Relaxed structures: GaSb/In0.625Al0.25Ga0.125As0.6875Sb0.3125 on GaSb(001)

Each layer is strained to the substrate's lattice, and an alloy is one quasirandom cell.

Bulk In0.625Al0.25Ga0.125As0.6875Sb0.3125, strained in its (001) plane (4 Al, 11 As, 2 Ga, 10 In and 5 Sb atoms), relaxed in r2SCAN+rVV10:
32
Lattice="8.6394 0 0 0 8.6394 0 0 0 12.0364" pbc="T T T"
In 0.037 8.621 0.602
In 8.598 4.354 0.704
In 4.272 8.495 0.703
In 4.376 4.454 0.799
As 6.533 4.427 2.347
Sb 6.522 8.539 2.327
Sb 2.107 0.017 2.445
Sb 2.12 4.309 2.448
Ga 6.64 6.396 3.832
In 6.522 2.242 3.89
Al 1.996 6.482 3.922
Al 2.126 2.163 4.015
Sb 4.347 6.465 5.169
As 4.239 2.174 5.299
As 8.622 6.454 5.365
As 0.087 2.167 5.46
In 4.299 0.041 6.828
Al 0.025 4.347 6.763
Ga 0.014 8.592 6.753
In 4.284 4.279 6.852
As 6.605 4.325 8.132
As 6.603 8.635 8.143
As 2.023 4.437 8.242
As 2.033 8.531 8.253
In 2.038 2.18 9.643
In 6.617 2.164 9.617
Al 2.11 6.463 9.689
In 6.513 6.477 9.673
As 4.215 6.449 11.072
As 0.095 6.46 11.135
Sb 4.343 2.178 11.21
As 8.63 2.191 11.252

A superlattice of the two layers (6 Al, 15 As, 27 Ga, 15 In and 33 Sb atoms), relaxed in r2SCAN:
96
Lattice="8.6394 0 0 0 8.6394 0 0 0 36.3914" pbc="T T T"
Ga 8.628 0.003 0.744
Ga 4.335 0.081 0.804
Ga 4.312 4.236 0.839
Ga 0.008 4.309 0.778
Sb 2.148 0.002 2.286
Sb 6.496 0.026 2.307
Sb 2.146 4.31 2.33
Sb 6.494 4.29 2.313
Ga 2.137 2.146 3.832
Ga 2.162 6.487 3.819
Ga 6.482 6.478 3.797
Ga 6.506 2.157 3.856
Sb 4.316 2.156 5.339
Sb 4.327 6.482 5.334
Sb 8.636 6.482 5.335
Sb 0.007 2.156 5.38
Ga 0.002 4.329 6.871
Ga 4.321 4.32 6.86
Ga 0 8.629 6.874
Ga 4.322 8.638 6.863
Sb 2.162 4.326 8.386
Sb 6.48 4.324 8.389
Sb 2.162 8.633 8.384
Sb 6.48 8.635 8.386
Ga 2.161 2.159 9.898
Ga 6.483 2.156 9.903
Ga 2.161 6.481 9.91
Ga 6.483 6.484 9.913
Sb 0.004 2.156 11.425
Sb 4.32 2.157 11.417
Sb 0.005 6.486 11.437
Sb 4.319 6.485 11.423
Ga 4.314 0.001 12.945
Ga 4.325 4.322 12.927
Ga 8.638 4.317 12.944
Ga 0.011 0.006 12.966
Sb 2.173 4.316 14.444
Sb 2.174 0.006 14.499
Sb 6.471 0.001 14.463
Sb 6.47 4.325 14.456
Ga 2.191 2.192 16.007
Ga 6.45 2.165 15.973
Ga 2.172 6.452 15.988
Ga 6.473 6.482 15.987
Sb 8.622 2.201 17.441
Sb 0.003 6.454 17.477
Sb 4.322 6.454 17.516
Sb 4.34 2.191 17.554
In 0.025 0.029 19.127
In 8.563 4.307 19.246
In 4.291 8.621 19.24
In 4.405 4.345 19.344
Sb 2.116 4.282 20.95
As 6.532 4.382 20.91
Sb 6.53 8.574 20.867
Sb 2.104 0.039 20.952
Ga 6.631 6.397 22.333
Al 2.003 6.477 22.398
Al 2.115 2.164 22.546
In 6.531 2.232 22.468
Sb 4.339 6.466 23.666
As 4.226 2.172 23.827
As 8.628 6.452 23.848
As 0.097 2.168 24
In 4.289 0.033 25.335
Al 0.027 4.356 25.263
Ga 0.016 8.584 25.252
In 4.276 4.287 25.358
As 6.606 4.33 26.625
As 6.603 8.631 26.634
As 2.016 4.442 26.741
As 2.025 8.526 26.752
In 2.03 2.179 28.13
In 6.623 2.163 28.102
Al 2.101 6.464 28.176
In 6.521 6.478 28.162
As 4.211 6.449 29.527
As 0.099 6.462 29.629
Sb 4.341 2.175 29.678
As 8.63 2.19 29.748
In 0.04 8.618 31.136
In 8.603 4.358 31.231
In 4.264 8.485 31.189
In 4.37 4.463 31.278
As 6.509 4.444 32.829
Sb 6.497 8.52 32.821
Sb 2.13 0.007 32.961
Sb 2.145 4.318 32.956
In 6.475 2.248 34.324
Ga 6.598 6.389 34.34
Al 2.026 6.477 34.443
Al 2.166 2.167 34.499
As 0.059 2.174 35.822
As 4.262 2.176 35.839
Sb 4.345 6.46 35.778
As 8.609 6.454 35.818
